Relaxed structures from a DFT study of Bi at the Σ17 (410)[001] symmetric tilt grain boundary in fcc Cu

They can include metastable forms and reference structures, such as a clean host or a free molecule. Learned potentials proposed many of the starting structures, and made any amorphous part.

A periodic cell (BiCu162), relaxed in r2SCAN with the first 27 atoms held:
163
Lattice="5.3635 -7.3714 0 5.3635 7.3714 0 0 0 23.923" pbc="T T T"
Cu 3.576 -4.219 0
Cu 7.151 -4.219 0
Cu 1.788 -2.368 0
Cu 5.363 -2.368 0
Cu 8.939 -2.368 0
Cu 3.576 -0.563 0
Cu 7.151 -0.563 0
Cu 5.363 3.152 0
Cu 5.363 6.808 0
Cu 5.363 -5.794 1.153
Cu 3.576 1.577 1.153
Cu 7.151 1.577 1.153
Cu 1.788 -0.205 1.53
Cu 5.363 -0.205 1.53
Cu 8.939 -0.205 1.53
Cu 3.576 -2.046 1.851
Cu 7.151 -2.046 1.851
Cu 5.363 5.325 1.851
Cu 3.576 -2.046 22.072
Cu 7.151 -2.046 22.072
Cu 5.363 5.325 22.072
Cu 1.788 -0.205 22.393
Cu 5.363 -0.205 22.393
Cu 8.939 -0.205 22.393
Cu 5.363 -5.794 22.77
Cu 3.576 1.577 22.77
Cu 7.151 1.577 22.77
Cu 5.364 -3.66 2.171
Cu 3.573 3.711 2.174
Cu 7.151 3.711 2.174
Cu 1.786 2.008 2.71
Cu 5.362 2.007 2.714
Cu 8.941 2.01 2.707
Cu 5.364 -7.183 3.182
Cu 3.575 0.185 3.188
Cu 7.15 0.185 3.185
Cu 1.793 -1.558 3.589
Cu 5.363 -1.559 3.589
Cu 8.935 -1.557 3.588
Cu 3.581 -3.261 3.994
Cu 7.144 -3.259 3.995
Cu 5.363 4.119 3.99
Cu 5.363 -4.973 4.401
Cu 3.57 2.396 4.392
Cu 7.156 2.395 4.391
Cu 8.941 0.648 4.848
Cu 1.786 0.643 4.852
Cu 5.364 0.636 4.858
Cu 3.584 -1.116 5.321
Cu 7.145 -1.111 5.315
Cu 5.366 6.265 5.3
Cu 5.362 -2.833 5.739
Cu 3.565 4.532 5.722
Cu 7.168 4.531 5.724
Cu 3.579 -4.555 6.137
Cu 7.148 -4.56 6.135
Cu 5.366 2.813 6.095
Cu 3.573 1.074 6.541
Cu 7.156 1.078 6.545
Cu 5.366 -6.281 6.556
Cu 1.784 -0.676 6.996
Cu 5.368 -0.671 7.038
Cu 8.947 -0.663 6.981
Cu 5.369 4.928 7.415
Cu 3.579 -2.419 7.499
Cu 7.149 -2.417 7.475
Cu 5.365 -4.115 7.881
Cu 3.585 3.223 7.853
Cu 7.143 3.229 7.862
Cu 5.364 1.567 8.211
Cu 1.803 1.509 8.265
Cu 8.928 1.519 8.265
Cu 3.549 -0.23 8.684
Cu 7.188 -0.23 8.697
Cu 5.366 7.137 8.676
Cu 1.704 -2.038 9.136
Cu 9.004 -2.02 9.078
Cu 5.389 -1.983 9.242
Cu 7.205 -3.755 9.633
Cu 3.535 -3.761 9.652
Cu 5.34 3.638 9.746
Cu 5.377 -5.448 9.936
Cu 3.587 1.99 10.026
Cu 7.128 2.011 10.036
Cu 5.367 0.329 10.206
Cu 1.776 0.195 10.393
Cu 8.954 0.228 10.382
Cu 3.367 -1.621 10.732
Cu 7.442 -1.65 10.781
Cu 5.304 5.815 10.794
Cu 6.988 4.184 11.842
Cu 5.378 -1.178 11.931
Cu 5.372 -6.77 11.96
Bi 5.366 -3.624 11.991
Cu 3.65 0.479 11.953
Cu 7.098 0.477 11.95
Cu 2.078 2.238 11.955
Cu 8.667 2.232 11.963
Cu 5.373 2.291 11.959
Cu 3.76 4.186 12.131
Cu 5.439 5.816 13.131
Cu 3.348 -1.644 13.151
Cu 7.354 -1.62 13.197
Cu 1.801 0.218 13.531
Cu 8.964 0.189 13.525
Cu 5.373 0.301 13.698
Cu 3.62 2.001 13.879
Cu 7.149 1.973 13.89
Cu 5.373 -5.471 13.998
Cu 5.404 3.633 14.18
Cu 3.535 -3.771 14.287
Cu 7.213 -3.771 14.273
Cu 5.359 -1.995 14.698
Cu 1.75 -2.029 14.829
Cu 9.035 -2.044 14.781
Cu 3.558 -0.234 15.232
Cu 7.19 -0.234 15.242
Cu 5.383 7.125 15.245
Cu 1.819 1.508 15.658
Cu 8.938 1.499 15.659
Cu 5.373 1.553 15.702
Cu 5.378 -4.126 16.045
Cu 3.599 3.219 16.058
Cu 7.154 3.214 16.062
Cu 3.59 -2.426 16.448
Cu 7.166 -2.425 16.427
Cu 5.375 4.923 16.499
Cu 1.795 -0.672 16.941
Cu 5.373 -0.678 16.891
Cu 8.957 -0.682 16.925
Cu 5.375 -6.288 17.365
Cu 3.583 1.071 17.38
Cu 7.163 1.069 17.382
Cu 3.588 -4.566 17.788
Cu 7.16 -4.562 17.786
Cu 5.372 2.808 17.822
Cu 5.375 -2.839 18.184
Cu 3.573 4.526 18.195
Cu 7.171 4.525 18.198
Cu 3.589 -1.117 18.61
Cu 7.155 -1.118 18.603
Cu 5.37 6.261 18.619
Cu 1.792 0.643 19.074
Cu 5.369 0.632 19.064
Cu 8.948 0.639 19.069
Cu 5.369 -4.977 19.522
Cu 3.577 2.393 19.53
Cu 7.161 2.392 19.529
Cu 3.586 -3.263 19.928
Cu 7.15 -3.262 19.928
Cu 5.369 4.116 19.932
Cu 1.794 -1.559 20.332
Cu 5.368 -1.56 20.332
Cu 8.939 -1.56 20.332
Cu 5.365 -7.186 20.741
Cu 3.579 0.185 20.738
Cu 7.154 0.184 20.735
Cu 1.788 2.008 21.215
Cu 5.367 2.005 21.207
Cu 8.942 2.007 21.212
Cu 3.577 3.71 21.746
Cu 7.153 3.711 21.746
Cu 5.364 -3.661 21.751

A periodic cell (BiCu161), relaxed in r2SCAN with the first 27 atoms held:
162
Lattice="5.3635 -7.3714 0 5.3635 7.3714 0 0 0 23.923" pbc="T T T"
Cu 3.576 -4.219 0
Cu 7.151 -4.219 0
Cu 1.788 -2.368 0
Cu 5.363 -2.368 0
Cu 8.939 -2.368 0
Cu 3.576 -0.563 0
Cu 7.151 -0.563 0
Cu 5.363 3.152 0
Cu 5.363 6.808 0
Cu 5.363 -5.794 1.153
Cu 3.576 1.577 1.153
Cu 7.151 1.577 1.153
Cu 1.788 -0.205 1.53
Cu 5.363 -0.205 1.53
Cu 8.939 -0.205 1.53
Cu 3.576 -2.046 1.851
Cu 7.151 -2.046 1.851
Cu 5.363 5.325 1.851
Cu 3.576 -2.046 22.072
Cu 7.151 -2.046 22.072
Cu 5.363 5.325 22.072
Cu 1.788 -0.205 22.393
Cu 5.363 -0.205 22.393
Cu 8.939 -0.205 22.393
Cu 5.363 -5.794 22.77
Cu 3.576 1.577 22.77
Cu 7.151 1.577 22.77
Cu 5.367 -3.662 2.182
Cu 3.574 3.71 2.181
Cu 7.151 3.71 2.174
Cu 1.788 2.006 2.724
Cu 5.361 2.01 2.711
Cu 8.942 2.01 2.712
Cu 5.369 -7.182 3.188
Cu 3.573 0.188 3.188
Cu 7.154 0.189 3.183
Cu 1.79 -1.561 3.591
Cu 5.364 -1.559 3.595
Cu 8.947 -1.558 3.595
Cu 3.578 -3.261 4.001
Cu 7.155 -3.259 4.01
Cu 5.367 4.11 4.001
Cu 5.368 -4.975 4.414
Cu 3.577 2.395 4.413
Cu 7.155 2.394 4.396
Cu 5.361 0.646 4.85
Cu 1.792 0.64 4.871
Cu 8.949 0.647 4.851
Cu 3.572 -1.11 5.316
Cu 7.157 -1.1 5.299
Cu 5.379 6.261 5.316
Cu 5.357 -2.84 5.744
Cu 3.595 4.531 5.744
Cu 7.158 4.525 5.74
Cu 3.573 -4.569 6.144
Cu 5.378 2.803 6.141
Cu 7.158 -4.568 6.157
Cu 5.37 -6.297 6.577
Cu 3.583 1.075 6.577
Cu 7.157 1.085 6.55
Cu 1.798 -0.692 7.035
Cu 5.363 -0.651 6.99
Cu 8.956 -0.651 6.99
Cu 7.16 -2.39 7.414
Cu 3.563 -2.425 7.482
Cu 5.394 4.946 7.481
Cu 5.335 -4.15 7.878
Cu 3.62 3.224 7.878
Cu 7.159 3.232 7.905
Cu 1.796 1.452 8.292
Cu 5.394 1.519 8.297
Cu 8.924 1.517 8.297
Cu 3.577 -0.241 8.735
Cu 7.161 -0.184 8.691
Cu 5.382 7.128 8.735
Cu 5.343 -1.921 9.109
Cu 8.979 -1.92 9.11
Cu 1.799 -2.036 9.254
Cu 3.588 -3.724 9.725
Cu 5.371 3.648 9.728
Bi 7.16 -3.72 10.003
Cu 5.264 -5.49 10.051
Cu 3.695 1.885 10.053
Cu 7.162 2.047 10.1
Cu 5.396 0.22 10.432
Cu 8.93 0.217 10.435
Cu 1.799 0.132 10.472
Cu 3.664 -1.614 10.832
Cu 7.161 -1.371 10.848
Cu 5.3 5.76 10.833
Cu 7.161 4.216 11.839
Cu 5.358 -6.841 12.001
Cu 3.604 0.529 11.999
Cu 7.161 0.65 12.019
Cu 5.357 2.39 11.985
Cu 8.965 2.389 11.986
Cu 1.799 2.234 12.203
Cu 5.333 -3.167 12.389
Cu 3.625 4.209 12.384
Cu 3.526 -1.6 13.153
Cu 7.161 -1.553 13.17
Cu 5.432 5.771 13.153
Cu 5.379 0.188 13.537
Cu 8.942 0.188 13.536
Cu 1.798 0.155 13.552
Cu 5.346 -5.37 13.89
Cu 3.612 2.001 13.89
Cu 7.159 2.045 13.887
Cu 3.572 -3.726 14.23
Cu 5.383 3.646 14.229
Cu 7.161 -3.712 14.253
Cu 5.356 -2.006 14.747
Cu 8.963 -2.008 14.746
Cu 1.796 -2.023 14.788
Cu 3.588 -0.214 15.216
Cu 7.159 -0.201 15.225
Cu 5.368 7.158 15.215
Cu 1.797 1.53 15.62
Cu 5.376 1.529 15.63
Cu 8.941 1.53 15.63
Cu 5.368 -4.133 16.038
Cu 3.586 3.238 16.037
Cu 7.158 3.235 16.047
Cu 7.159 -2.408 16.444
Cu 3.586 -2.417 16.457
Cu 5.368 4.955 16.456
Cu 1.793 -0.657 16.904
Cu 5.369 -0.664 16.902
Cu 8.946 -0.663 16.902
Cu 5.369 -6.285 17.35
Cu 3.581 1.087 17.352
Cu 7.156 1.084 17.362
Cu 3.581 -4.559 17.779
Cu 7.156 -4.556 17.769
Cu 5.368 2.813 17.78
Cu 5.37 -2.835 18.181
Cu 3.577 4.536 18.181
Cu 7.157 4.539 18.185
Cu 3.579 -1.102 18.604
Cu 7.155 -1.104 18.604
Cu 5.368 6.268 18.603
Cu 1.79 0.648 19.057
Cu 5.365 0.645 19.058
Cu 8.944 0.645 19.057
Cu 5.367 -4.973 19.513
Cu 3.576 2.398 19.513
Cu 7.155 2.399 19.515
Cu 3.58 -3.255 19.919
Cu 7.153 -3.258 19.92
Cu 5.364 4.116 19.919
Cu 1.789 -1.554 20.329
Cu 5.366 -1.554 20.327
Cu 8.94 -1.555 20.326
Cu 5.364 -7.181 20.734
Cu 3.576 0.19 20.734
Cu 7.155 0.191 20.733
Cu 1.788 2.008 21.206
Cu 5.364 2.007 21.202
Cu 8.941 2.007 21.202
Cu 5.364 -3.66 21.743
Cu 3.576 3.711 21.743
Cu 7.152 3.711 21.741

A periodic cell (BiCu161), relaxed in r2SCAN with the first 27 atoms held:
162
Lattice="5.3635 -7.3714 0 5.3635 7.3714 0 0 0 23.923" pbc="T T T"
Cu 3.576 -4.219 0
Cu 7.151 -4.219 0
Cu 1.788 -2.368 0
Cu 5.363 -2.368 0
Cu 8.939 -2.368 0
Cu 3.576 -0.563 0
Cu 7.151 -0.563 0
Cu 5.363 3.152 0
Cu 5.363 6.808 0
Cu 5.363 -5.794 1.153
Cu 3.576 1.577 1.153
Cu 7.151 1.577 1.153
Cu 1.788 -0.205 1.53
Cu 5.363 -0.205 1.53
Cu 8.939 -0.205 1.53
Cu 3.576 -2.046 1.851
Cu 7.151 -2.046 1.851
Cu 5.363 5.325 1.851
Cu 3.576 -2.046 22.072
Cu 7.151 -2.046 22.072
Cu 5.363 5.325 22.072
Cu 1.788 -0.205 22.393
Cu 5.363 -0.205 22.393
Cu 8.939 -0.205 22.393
Cu 5.363 -5.794 22.77
Cu 3.576 1.577 22.77
Cu 7.151 1.577 22.77
Cu 5.363 -3.664 2.179
Cu 3.579 3.709 2.171
Cu 7.151 3.709 2.174
Cu 1.789 2.004 2.713
Cu 5.365 2.005 2.713
Cu 8.94 2.002 2.719
Cu 5.365 -7.187 3.189
Cu 3.576 0.184 3.183
Cu 7.156 0.184 3.187
Cu 1.787 -1.559 3.591
Cu 5.368 -1.56 3.586
Cu 8.947 -1.56 3.592
Cu 3.571 -3.262 3.992
Cu 7.164 -3.263 3.989
Cu 5.366 4.111 3.997
Cu 5.37 -4.982 4.402
Cu 3.585 2.391 4.397
Cu 7.149 2.392 4.401
Cu 1.795 0.639 4.858
Cu 5.368 0.632 4.851
Cu 8.942 0.634 4.866
Cu 3.58 -1.116 5.306
Cu 7.165 -1.12 5.313
Cu 5.368 6.264 5.326
Cu 5.379 -2.846 5.705
Cu 3.59 4.532 5.737
Cu 7.148 4.533 5.734
Cu 3.571 -4.569 6.117
Cu 7.177 -4.564 6.12
Cu 5.369 2.802 6.135
Cu 5.373 -6.292 6.562
Cu 3.6 1.071 6.554
Cu 7.142 1.065 6.554
Cu 1.812 -0.661 7.013
Cu 5.375 -0.701 6.999
Cu 8.938 -0.675 7.038
Cu 3.592 -2.44 7.437
Cu 7.17 -2.44 7.47
Cu 5.372 4.951 7.472
Cu 5.377 -4.124 7.814
Cu 3.608 3.225 7.878
Cu 7.141 3.218 7.864
Cu 1.829 1.544 8.258
Cu 5.372 1.504 8.299
Cu 8.92 1.531 8.251
Cu 3.649 -0.256 8.687
Cu 7.1 -0.261 8.69
Cu 5.383 7.148 8.691
Cu 1.827 -2.027 9.111
Cu 5.36 -2.077 9.198
Cu 8.968 -2.043 9.194
Cu 3.529 -3.734 9.649
Cu 7.214 -3.727 9.692
Cu 5.392 3.614 9.687
Cu 5.369 -5.249 9.9
Cu 7.134 1.988 10.048
Cu 3.62 2.008 10.066
Cu 1.913 0.17 10.257
Cu 8.85 0.163 10.254
Cu 5.367 0.151 10.438
Cu 3.562 -1.654 10.813
Cu 7.138 -1.618 10.796
Cu 5.48 5.687 10.762
Cu 3.678 4.247 11.741
Bi 5.372 -6.728 11.949
Cu 8.798 2.566 11.929
Cu 3.557 0.543 11.959
Cu 7.198 0.549 11.952
Cu 5.373 2.341 11.956
Cu 1.951 2.554 11.982
Cu 5.383 -3.098 12.075
Cu 7.063 4.248 12.195
Cu 3.581 -1.595 13.137
Cu 7.228 -1.626 13.119
Cu 5.265 5.699 13.161
Cu 5.386 0.157 13.476
Cu 1.888 0.185 13.66
Cu 8.847 0.199 13.668
Cu 7.124 2.014 13.849
Cu 3.615 1.99 13.864
Cu 5.373 -5.237 14.001
Cu 3.528 -3.716 14.22
Cu 5.352 3.621 14.231
Cu 7.218 -3.724 14.255
Cu 5.388 -2.066 14.706
Cu 1.769 -2.027 14.737
Cu 8.93 -2.013 14.82
Cu 3.64 -0.246 15.229
Cu 7.102 -0.244 15.234
Cu 5.365 7.166 15.236
Cu 5.372 1.512 15.619
Cu 1.817 1.545 15.667
Cu 8.916 1.558 15.666
Cu 3.602 3.223 16.049
Cu 7.134 3.232 16.039
Cu 5.364 -4.115 16.096
Cu 3.574 -2.431 16.445
Cu 7.15 -2.431 16.477
Cu 5.372 4.96 16.454
Cu 1.803 -0.664 16.887
Cu 5.365 -0.692 16.916
Cu 8.931 -0.648 16.915
Cu 5.366 -6.28 17.363
Cu 3.595 1.073 17.364
Cu 7.137 1.078 17.366
Cu 3.562 -4.556 17.801
Cu 7.169 -4.559 17.802
Cu 5.368 2.809 17.784
Cu 5.36 -2.839 18.21
Cu 3.587 4.541 18.186
Cu 7.148 4.538 18.182
Cu 3.573 -1.114 18.605
Cu 7.154 -1.109 18.614
Cu 5.368 6.272 18.599
Cu 1.793 0.64 19.056
Cu 5.364 0.637 19.068
Cu 8.938 0.646 19.065
Cu 5.363 -4.975 19.52
Cu 3.583 2.395 19.52
Cu 7.146 2.396 19.524
Cu 3.568 -3.256 19.932
Cu 7.159 -3.256 19.929
Cu 5.365 4.117 19.924
Cu 1.785 -1.555 20.329
Cu 5.363 -1.557 20.333
Cu 8.943 -1.555 20.329
Cu 5.364 -7.183 20.735
Cu 3.574 0.186 20.735
Cu 7.152 0.187 20.739
Cu 1.789 2.005 21.204
Cu 5.363 2.008 21.209
Cu 8.939 2.008 21.21
Cu 5.365 -3.661 21.742
Cu 3.576 3.711 21.747
Cu 7.149 3.711 21.75

A slab (BiCu162), relaxed in r2SCAN with the first 27 atoms held:
163
Lattice="5.3635 -7.3714 0 5.3635 7.3714 0 0 0 35.94" pbc="T T F"
Cu 3.577 -2.036 16.774
Cu 7.152 -2.036 16.774
Cu 5.364 5.335 16.774
Cu 1.789 -0.191 17.088
Cu 5.364 -0.191 17.088
Cu 8.94 -0.191 17.088
Cu 5.364 -5.777 17.466
Cu 3.577 1.594 17.466
Cu 7.152 1.594 17.466
Cu 3.577 -4.198 18.611
Cu 7.152 -4.198 18.611
Cu 1.789 -2.352 18.621
Cu 5.364 -2.352 18.621
Cu 8.94 -2.352 18.621
Cu 3.577 -0.542 18.62
Cu 7.152 -0.542 18.62
Cu 5.364 3.173 18.611
Cu 5.364 6.829 18.62
Cu 5.364 -5.769 19.77
Cu 3.577 1.602 19.77
Cu 7.152 1.602 19.77
Cu 1.789 -0.186 20.148
Cu 5.364 -0.186 20.148
Cu 8.94 -0.186 20.148
Cu 3.577 -2.028 20.471
Cu 7.152 -2.028 20.471
Cu 5.364 5.343 20.471
Cu 5.375 -6.65 6.468
Cu 3.587 0.722 6.468
Cu 7.162 0.722 6.466
Cu 1.799 2.41 6.856
Cu 5.375 2.41 6.856
Cu 8.95 2.409 6.855
Cu 5.374 -3.242 7.251
Cu 3.586 4.129 7.251
Cu 7.162 4.129 7.251
Cu 3.587 -1.516 7.613
Cu 7.162 -1.517 7.613
Cu 5.375 5.854 7.613
Cu 1.799 0.189 8.028
Cu 5.374 0.189 8.028
Cu 8.95 0.188 8.027
Cu 5.374 -5.394 8.528
Cu 3.587 1.977 8.527
Cu 7.162 1.977 8.527
Cu 3.587 -3.641 8.944
Cu 7.162 -3.64 8.944
Cu 5.375 3.731 8.944
Cu 1.8 -1.916 9.364
Cu 5.375 -1.915 9.364
Cu 8.951 -1.916 9.364
Cu 3.586 -0.195 9.803
Cu 7.163 -0.196 9.803
Cu 5.374 7.176 9.802
Cu 1.799 1.534 10.242
Cu 5.375 1.533 10.242
Cu 8.95 1.533 10.242
Cu 5.374 -4.101 10.677
Cu 3.587 3.27 10.676
Cu 7.163 3.27 10.676
Cu 3.587 -2.369 11.108
Cu 7.162 -2.369 11.108
Cu 5.374 5.003 11.109
Cu 1.797 -0.635 11.541
Cu 5.372 -0.636 11.542
Cu 8.949 -0.635 11.541
Cu 5.371 -6.27 11.988
Cu 3.583 1.101 11.988
Cu 7.159 1.101 11.988
Cu 3.582 -4.54 12.419
Cu 7.159 -4.54 12.419
Cu 5.371 2.832 12.419
Cu 5.369 -2.812 12.842
Cu 3.582 4.56 12.84
Cu 7.158 4.559 12.84
Cu 3.58 -1.081 13.272
Cu 7.157 -1.081 13.272
Cu 5.369 6.291 13.273
Cu 1.792 0.663 13.714
Cu 5.368 0.663 13.715
Cu 8.943 0.662 13.714
Cu 5.367 -4.959 14.171
Cu 3.58 2.412 14.17
Cu 7.155 2.411 14.171
Cu 3.579 -3.241 14.59
Cu 7.155 -3.24 14.589
Cu 5.367 4.131 14.589
Cu 1.791 -1.539 15.008
Cu 5.367 -1.538 15.008
Cu 8.942 -1.539 15.007
Cu 5.366 -7.165 15.415
Cu 3.578 0.207 15.415
Cu 7.154 0.206 15.416
Cu 1.79 2.018 15.877
Cu 5.366 2.018 15.879
Cu 8.941 2.017 15.876
Cu 5.365 -3.649 16.421
Cu 3.578 3.723 16.42
Cu 7.152 3.722 16.419
Cu 5.365 -3.641 20.823
Cu 3.576 3.73 20.82
Cu 7.153 3.73 20.82
Cu 1.789 2.027 21.354
Cu 5.365 2.026 21.362
Cu 8.942 2.026 21.354
Cu 5.364 -7.156 21.818
Cu 3.576 0.213 21.819
Cu 7.155 0.213 21.819
Cu 1.788 -1.53 22.235
Cu 5.366 -1.532 22.24
Cu 8.942 -1.53 22.235
Cu 3.579 -3.233 22.651
Cu 7.153 -3.233 22.651
Cu 5.364 4.136 22.652
Cu 5.366 -4.948 23.066
Cu 3.578 2.42 23.067
Cu 7.154 2.423 23.064
Cu 1.79 0.677 23.516
Cu 5.367 0.67 23.513
Cu 8.943 0.678 23.515
Cu 3.578 -1.074 23.966
Cu 7.157 -1.074 23.966
Cu 5.368 6.304 23.966
Cu 5.369 -2.806 24.412
Cu 3.586 4.563 24.399
Cu 7.153 4.564 24.398
Cu 3.58 -4.523 24.823
Cu 7.159 -4.524 24.822
Cu 5.371 2.839 24.826
Cu 5.369 -6.248 25.249
Cu 3.583 1.117 25.236
Cu 7.157 1.116 25.238
Cu 1.793 -0.625 25.682
Cu 5.37 -0.629 25.695
Cu 8.949 -0.626 25.683
Cu 3.574 -2.369 26.144
Cu 7.169 -2.369 26.141
Cu 5.372 5.014 26.133
Cu 5.37 -4.085 26.586
Cu 3.582 3.287 26.583
Cu 7.162 3.288 26.584
Cu 1.794 1.575 26.981
Cu 5.372 1.556 26.987
Cu 8.946 1.576 26.98
Cu 3.575 -0.184 27.397
Cu 7.17 -0.184 27.397
Cu 5.37 7.221 27.4
Cu 1.783 -1.954 27.89
Cu 8.959 -1.955 27.889
Cu 5.373 -1.939 27.856
Cu 5.371 3.697 28.316
Cu 3.54 -3.694 28.364
Cu 7.205 -3.696 28.364
Cu 3.605 1.941 28.684
Cu 7.138 1.942 28.685
Cu 5.37 -5.41 28.752
Cu 5.373 0.241 29.088
Cu 1.807 0.255 29.072
Cu 8.936 0.254 29.072
Cu 3.557 -1.437 29.5
Cu 7.189 -1.438 29.501
Cu 5.371 5.953 29.453
Bi 5.375 -3.241 30.405

A slab (BiCu161), relaxed in r2SCAN with the first 27 atoms held:
162
Lattice="5.3635 -7.3714 0 5.3635 7.3714 0 0 0 35.94" pbc="T T F"
Cu 3.577 -2.036 16.774
Cu 7.152 -2.036 16.774
Cu 5.364 5.335 16.774
Cu 1.789 -0.191 17.088
Cu 5.364 -0.191 17.088
Cu 8.94 -0.191 17.088
Cu 5.364 -5.777 17.466
Cu 3.577 1.594 17.466
Cu 7.152 1.594 17.466
Cu 3.577 -4.198 18.611
Cu 7.152 -4.198 18.611
Cu 1.789 -2.352 18.621
Cu 5.364 -2.352 18.621
Cu 8.94 -2.352 18.621
Cu 3.577 -0.542 18.62
Cu 7.152 -0.542 18.62
Cu 5.364 3.173 18.611
Cu 5.364 6.829 18.62
Cu 5.364 -5.769 19.77
Cu 3.577 1.602 19.77
Cu 7.152 1.602 19.77
Cu 1.789 -0.186 20.148
Cu 5.364 -0.186 20.148
Cu 8.94 -0.186 20.148
Cu 3.577 -2.028 20.471
Cu 7.152 -2.028 20.471
Cu 5.364 5.343 20.471
Cu 5.374 -6.649 6.474
Cu 3.587 0.722 6.475
Cu 7.163 0.721 6.475
Cu 1.799 2.409 6.862
Cu 5.375 2.409 6.863
Cu 8.95 2.409 6.862
Cu 5.374 -3.243 7.257
Cu 3.586 4.128 7.257
Cu 7.162 4.128 7.257
Cu 3.587 -1.517 7.619
Cu 7.163 -1.517 7.62
Cu 5.375 5.855 7.619
Cu 1.798 0.189 8.034
Cu 5.375 0.188 8.034
Cu 8.95 0.189 8.034
Cu 5.374 -5.394 8.531
Cu 3.587 1.977 8.532
Cu 7.162 1.977 8.532
Cu 3.587 -3.641 8.949
Cu 7.162 -3.641 8.949
Cu 5.375 3.731 8.949
Cu 1.8 -1.916 9.367
Cu 5.375 -1.916 9.368
Cu 8.952 -1.916 9.368
Cu 3.587 -0.195 9.806
Cu 7.162 -0.196 9.807
Cu 5.375 7.176 9.806
Cu 1.798 1.533 10.245
Cu 5.374 1.534 10.246
Cu 8.95 1.534 10.246
Cu 5.374 -4.102 10.68
Cu 3.587 3.27 10.68
Cu 7.163 3.27 10.681
Cu 3.586 -2.369 11.112
Cu 7.162 -2.369 11.11
Cu 5.375 5.003 11.112
Cu 1.797 -0.636 11.544
Cu 5.372 -0.636 11.544
Cu 8.948 -0.636 11.545
Cu 5.371 -6.271 11.99
Cu 3.583 1.101 11.99
Cu 7.159 1.101 11.991
Cu 3.583 -4.54 12.422
Cu 7.159 -4.54 12.421
Cu 5.371 2.832 12.422
Cu 5.369 -2.812 12.842
Cu 3.582 4.56 12.842
Cu 7.157 4.559 12.844
Cu 3.581 -1.08 13.275
Cu 7.156 -1.081 13.274
Cu 5.369 6.291 13.275
Cu 1.792 0.663 13.716
Cu 5.367 0.663 13.716
Cu 8.944 0.663 13.716
Cu 5.368 -4.96 14.171
Cu 3.579 2.412 14.171
Cu 7.155 2.412 14.171
Cu 3.58 -3.24 14.591
Cu 7.154 -3.241 14.59
Cu 5.366 4.132 14.591
Cu 1.791 -1.537 15.008
Cu 5.367 -1.538 15.008
Cu 8.942 -1.538 15.008
Cu 5.366 -7.164 15.417
Cu 3.578 0.207 15.418
Cu 7.154 0.207 15.415
Cu 1.79 2.017 15.879
Cu 5.366 2.018 15.878
Cu 8.941 2.018 15.878
Cu 5.365 -3.649 16.418
Cu 3.577 3.723 16.419
Cu 7.153 3.723 16.416
Cu 5.363 -3.641 20.821
Cu 3.577 3.731 20.822
Cu 7.152 3.731 20.829
Cu 1.79 2.028 21.351
Cu 5.364 2.028 21.353
Cu 8.941 2.027 21.353
Cu 5.365 -7.156 21.82
Cu 3.577 0.216 21.82
Cu 7.153 0.212 21.823
Cu 1.789 -1.53 22.24
Cu 5.367 -1.531 22.236
Cu 8.94 -1.531 22.236
Cu 7.153 -3.232 22.648
Cu 3.576 -3.23 22.651
Cu 5.365 4.14 22.653
Cu 5.366 -4.947 23.059
Cu 3.578 2.424 23.062
Cu 7.153 2.418 23.061
Cu 1.791 0.677 23.513
Cu 5.369 0.672 23.512
Cu 8.94 0.673 23.511
Cu 3.579 -1.074 23.963
Cu 7.155 -1.074 23.976
Cu 5.367 6.298 23.964
Cu 5.368 -2.801 24.405
Cu 3.582 4.57 24.406
Cu 7.157 4.567 24.412
Cu 3.579 -4.528 24.809
Cu 7.157 -4.521 24.814
Cu 5.372 2.843 24.809
Cu 5.366 -6.255 25.231
Cu 3.586 1.115 25.231
Cu 7.158 1.111 25.251
Cu 1.795 -0.621 25.684
Cu 5.372 -0.627 25.694
Cu 8.944 -0.627 25.693
Cu 3.587 -2.361 26.146
Cu 5.368 5.01 26.145
Cu 7.159 -2.363 26.153
Cu 5.367 -4.083 26.559
Cu 3.587 3.288 26.559
Cu 7.16 3.283 26.569
Cu 1.794 1.58 26.966
Cu 5.374 1.566 26.979
Cu 8.944 1.567 26.976
Cu 3.583 -0.174 27.387
Cu 7.16 -0.197 27.424
Cu 5.371 7.197 27.386
Cu 1.796 -1.968 27.895
Cu 5.372 -1.972 27.909
Cu 8.949 -1.974 27.908
Cu 3.58 -3.685 28.314
Cu 7.158 -3.704 28.329
Cu 5.377 3.684 28.313
Cu 5.367 -5.403 28.665
Cu 3.586 1.968 28.667
Cu 7.161 1.971 28.679
Cu 1.795 0.267 29.056
Cu 5.351 0.281 29.088
Cu 8.971 0.283 29.089
Cu 3.566 -1.425 29.451
Cu 5.388 5.946 29.451
Bi 7.167 -1.55 30.016
